Relaxed crystal structures

CsTlHgF6 (P312), relaxed in r2SCAN+rVV10:
{"group": "P312", "cell": {"a": 6.05, "c": 6.124}, "sites": [["Cs", "1a", 0, 0, 0], ["Tl", "1d", "1/3", "2/3", 0.5], ["Hg", "1f", "2/3", "1/3", 0.5], ["F", "6l", 0.0161, 0.3913, 0.6977]]}

HgF2 (Pnma), relaxed in r2SCAN+rVV10:
{"group": "Pnma", "cell": {"a": 5.958, "b": 3.622, "c": 7.062}, "sites": [["Hg", "4c", 0.2565, 0.25, 0.1145], ["F", "4c", 0.857, 0.25, 0.074], ["F", "4c", 0.4761, 0.25, 0.8315]]}

CsHgScF6 (Pmmm), relaxed in r2SCAN+rVV10:
{"group": "Pmmm", "cell": {"a": 6.153, "b": 6.613, "c": 4.228}, "sites": [["Sc", "1a", 0, 0, 0], ["Hg", "1e", 0, 0.5, 0], ["Cs", "1h", 0.5, 0.5, 0.5], ["F", "1c", 0, 0, 0.5], ["F", "1g", 0, 0.5, 0.5], ["F", "4y", 0.2294, 0.2193, 0]]}

Ca2HgF6 (R-3m), relaxed in r2SCAN+rVV10:
{"group": "R-3m", "cell": {"a": 3.736, "c": 31.784}, "sites": [["Hg", "3a", 0, 0, 0], ["Ca", "6c", 0, 0, 0.4373], ["F", "6c", 0, 0, 0.3621], ["F", "6c", 0, 0, 0.078], ["F", "6c", 0, 0, 0.2023]]}

RbHgScF6 (Pmmm), relaxed in r2SCAN+rVV10:
{"group": "Pmmm", "cell": {"a": 6.108, "b": 6.753, "c": 4.171}, "sites": [["Sc", "1a", 0, 0, 0], ["Hg", "1e", 0, 0.5, 0], ["Rb", "1d", 0.5, 0, 0.5], ["F", "1c", 0, 0, 0.5], ["F", "1g", 0, 0.5, 0.5], ["F", "4y", 0.2334, 0.2062, 0]]}

RbHgScF6 (Amm2), relaxed in r2SCAN+rVV10:
{"group": "Amm2", "cell": {"a": 4.163, "b": 6.205, "c": 12.947}, "sites": [["Sc", "2a", 0, 0, 0], ["Hg", "2a", 0, 0, 0.2659], ["Rb", "2b", 0.5, 0, 0.5276], ["F", "2b", 0.5, 0, 0.0042], ["F", "2b", 0.5, 0, 0.3018], ["F", "4d", 0, 0.2197, 0.1165], ["F", "4d", 0, 0.2507, 0.9076]]}

RbHgScF6 (Pmmm), no spin, relaxed in r2SCAN+rVV10:
{"group": "Pmmm", "cell": {"a": 4.235, "b": 6.009, "c": 6.313}, "sites": [["Rb", "1a", 0, 0, 0], ["Hg", "1d", 0.5, 0, 0.5], ["Sc", "1f", 0.5, 0.5, 0], ["F", "1c", 0, 0, 0.5], ["F", "1e", 0, 0.5, 0], ["F", "4v", 0.5, 0.2543, 0.2123]]}

CsTlHgF6 (Pmmm), no spin, relaxed in r2SCAN+rVV10:
{"group": "Pmmm", "cell": {"a": 6.443, "b": 6.801, "c": 4.364}, "sites": [["Tl", "1a", 0, 0, 0], ["Hg", "1e", 0, 0.5, 0], ["Cs", "1d", 0.5, 0, 0.5], ["F", "1c", 0, 0, 0.5], ["F", "1g", 0, 0.5, 0.5], ["F", "4y", 0.2346, 0.2238, 0]]}

CsHgInF6 (Pmmm), relaxed in r2SCAN+rVV10:
{"group": "Pmmm", "cell": {"a": 6.481, "b": 6.784, "c": 4.255}, "sites": [["In", "1a", 0, 0, 0], ["Hg", "1e", 0, 0.5, 0], ["Cs", "1d", 0.5, 0, 0.5], ["F", "1c", 0, 0, 0.5], ["F", "1g", 0, 0.5, 0.5], ["F", "4y", 0.2248, 0.2142, 0]]}

CsHgInF6 (Pmmm), relaxed in r2SCAN:
{"group": "Pmmm", "cell": {"a": 6.595, "b": 6.837, "c": 4.264}, "sites": [["In", "1a", 0, 0, 0], ["Hg", "1e", 0, 0.5, 0], ["Cs", "1d", 0.5, 0, 0.5], ["F", "1c", 0, 0, 0.5], ["F", "1g", 0, 0.5, 0.5], ["F", "4y", 0.2205, 0.2135, 0]]}

CsHgGaF6 (Pmmm), relaxed in r2SCAN+rVV10:
{"group": "Pmmm", "cell": {"a": 6.362, "b": 6.702, "c": 4.124}, "sites": [["Ga", "1a", 0, 0, 0], ["Hg", "1e", 0, 0.5, 0], ["Cs", "1d", 0.5, 0, 0.5], ["F", "1c", 0, 0, 0.5], ["F", "1g", 0, 0.5, 0.5], ["F", "4y", 0.208, 0.1959, 0]]}

CsYHgF6 (Pmmm), relaxed in r2SCAN:
{"group": "Pmmm", "cell": {"a": 6.746, "b": 6.87, "c": 4.352}, "sites": [["Y", "1a", 0, 0, 0], ["Hg", "1e", 0, 0.5, 0], ["Cs", "1d", 0.5, 0, 0.5], ["F", "1c", 0, 0, 0.5], ["F", "1g", 0, 0.5, 0.5], ["F", "4y", 0.2255, 0.2224, 0]]}

RbHgInF6 (Pmmm), relaxed in r2SCAN+rVV10:
{"group": "Pmmm", "cell": {"a": 6.109, "b": 6.756, "c": 4.241}, "sites": [["In", "1a", 0, 0, 0], ["Hg", "1e", 0, 0.5, 0], ["Rb", "1d", 0.5, 0, 0.5], ["F", "1c", 0, 0, 0.5], ["F", "1g", 0, 0.5, 0.5], ["F", "4y", 0.24, 0.2128, 0]]}
